Relaxed structures: Pnma TiSi(210) on Fm-3m PbSe(100)

2 cells of TiSi(210) on 5 of PbSe(100), with [001] along [01-3]; the film is strained by −0.2% and −2.6% in the plane and +0.8% along its normal. The learned potential PET-MAD placed the film on the substrate, for up to three pairs of terminations. DFT then relaxed up to 6 Å on each side of the interface, with the rest of the substrate held and the rest of the film rigid, and the same atoms of each slab alone.

The strained slab of Pnma TiSi(210) alone (40 Si and 40 Ti atoms), relaxed in r2SCAN+rVV10:
80
Lattice="4.3452 8.6904 0 -8.6904 4.3452 0 0 0 24" pbc="T T F"
Si -1.701 4.055 6.585
Si -5.622 7.076 6.585
Si 0.472 8.4 6.585
Si -3.45 11.421 6.585
Ti 0.465 2.817 6.994
Ti -3.332 6.087 6.993
Ti 2.637 7.162 6.994
Ti -1.159 10.432 6.993
Si -0.036 0.414 7.317
Si -3.882 3.584 7.316
Si 2.136 4.759 7.317
Si -1.71 7.929 7.316
Ti -2.332 1.547 7.474
Ti -6.167 4.741 7.474
Ti -0.16 5.892 7.474
Ti -3.995 9.086 7.474
Si 0.717 4.004 9.168
Si -4.131 5.173 9.167
Si 2.889 8.349 9.168
Si -1.958 9.518 9.167
Ti -1.857 4.019 9.273
Ti -5.687 7.223 9.273
Ti 0.316 8.364 9.273
Ti -3.514 11.568 9.273
Ti 0.186 1.606 9.796
Ti -4.703 2.691 9.795
Ti 2.359 5.951 9.796
Ti -2.53 7.036 9.795
Si -2.374 1.663 9.988
Si -6.284 4.704 9.989
Si -0.201 6.008 9.989
Si -4.111 9.049 9.989
Si -1.695 5.14 11.596
Si -6.486 6.419 11.594
Si 0.478 9.485 11.596
Si -4.314 10.764 11.594
Ti 0.631 4.077 11.739
Ti -4.238 5.209 11.736
Ti 2.803 8.422 11.739
Ti -2.066 9.554 11.736
Ti -2.216 2.771 12.259
Ti -7.079 3.905 12.26
Ti -0.043 7.117 12.259
Ti -4.907 8.251 12.26
Si 0.037 1.576 12.398
Si -4.772 2.839 12.395
Si 2.209 5.921 12.398
Si -2.6 7.184 12.395
Si -0.152 3.28 14.01
Si -4.069 6.305 14.011
Si 2.02 7.625 14.01
Si -1.896 10.65 14.011
Ti -1.744 5.28 14.182
Ti -6.628 6.378 14.183
Ti 0.429 9.625 14.182
Ti -4.455 10.724 14.183
Ti -0.747 0.759 14.729
Ti -4.584 3.946 14.727
Ti 1.426 5.105 14.729
Ti -2.412 8.291 14.727
Si -2.313 2.797 14.804
Si -7.154 3.98 14.804
Si -0.141 7.142 14.804
Si -4.981 8.325 14.804
Ti -0.258 3.224 16.515
Ti -4.087 6.424 16.516
Ti 1.915 7.569 16.515
Ti -1.915 10.77 16.516
Si -2.546 4.385 16.648
Si -6.39 7.561 16.646
Si -0.374 8.73 16.648
Si -4.218 11.906 16.646
Ti -3.093 1.891 16.983
Ti -6.894 5.15 16.981
Ti -0.921 6.236 16.983
Ti -4.721 9.495 16.981
Si -0.815 0.881 17.419
Si -4.719 3.933 17.419
Si 1.357 5.226 17.419
Si -2.546 8.278 17.419
